Relaxed surfaces of Ga2SbAs (I-42d)

Miller indices refer to the conventional cell with roughly a = 5.9 Å, c = 11.7 Å. A slab's termination, or an adsorbate's site, needn't be the most stable one. Unless it was free, the lattice is the bulk crystal's, which may come from another functional.

A (001) slab (6 As, 12 Ga and 6 Sb atoms), relaxed in r2SCAN+rVV10:
24
Lattice="5.8796 0 0 0 5.8796 0 0 0 31.8547" pbc="T T F"
Ga 1.499 4.276 8.344
Sb 5.668 0.22 8.372
As 3.174 2.723 8.563
Ga 1.576 1.457 10.04
Ga 4.308 4.423 10.044
As 2.927 5.873 11.512
Sb 5.877 2.94 11.557
Ga 4.379 1.322 12.991
Ga 1.485 4.552 13.002
As 5.872 5.879 14.447
Sb 2.934 2.937 14.479
Ga 1.3 1.47 15.927
Ga 4.563 4.41 15.927
Sb 2.934 0.003 17.376
As 5.872 2.94 17.408
Ga 4.379 1.617 18.864
Ga 1.485 4.268 18.853
Sb 5.877 0 20.297
As 2.927 2.946 20.342
Ga 1.576 1.482 21.815
Ga 4.308 4.397 21.81
As 3.174 0.217 23.292
Sb 5.668 2.719 23.483
Ga 1.499 4.544 23.51

A (112) slab (8 As, 16 Ga and 8 Sb atoms), relaxed in r2SCAN+rVV10 with the first 12 atoms held:
32
Lattice="7.1836 0 0 0 8.3151 0 0 0 27.8419" pbc="T T F"
Sb 2.371 0 11.462
Sb 5.963 2.079 11.462
As 2.371 4.158 11.462
As 5.963 6.236 11.462
Ga 2.422 4.054 13.921
Ga 6.014 6.34 13.921
Ga 2.303 0.103 14.09
Ga 5.894 1.975 14.09
As 7.149 0 14.853
As 3.557 2.079 14.853
Sb 7.149 4.158 14.853
Sb 3.557 6.236 14.853
Sb 0.988 5.972 7.92
Ga 3.578 6.246 7.901
Ga 0.153 0.108 7.973
Ga 3.447 2.089 7.989
As 1.047 2.34 8.024
Sb 5.095 4.133 7.97
As 4.821 0.035 8.062
Ga 1.241 2.19 10.51
Ga 4.709 4.26 10.629
Ga 1.106 6.129 10.622
Ga 4.834 8.213 10.568
Ga 3.7 2.17 17.294
Ga 0.09 8.137 17.312
Ga 7.179 4.373 17.444
Ga 3.287 6.101 17.578
As 4.821 4.148 18.228
Sb 1.142 2.102 18.254
Sb 4.793 8.289 18.28
As 1.078 6.255 18.554
Ga 5.887 2.184 19.502
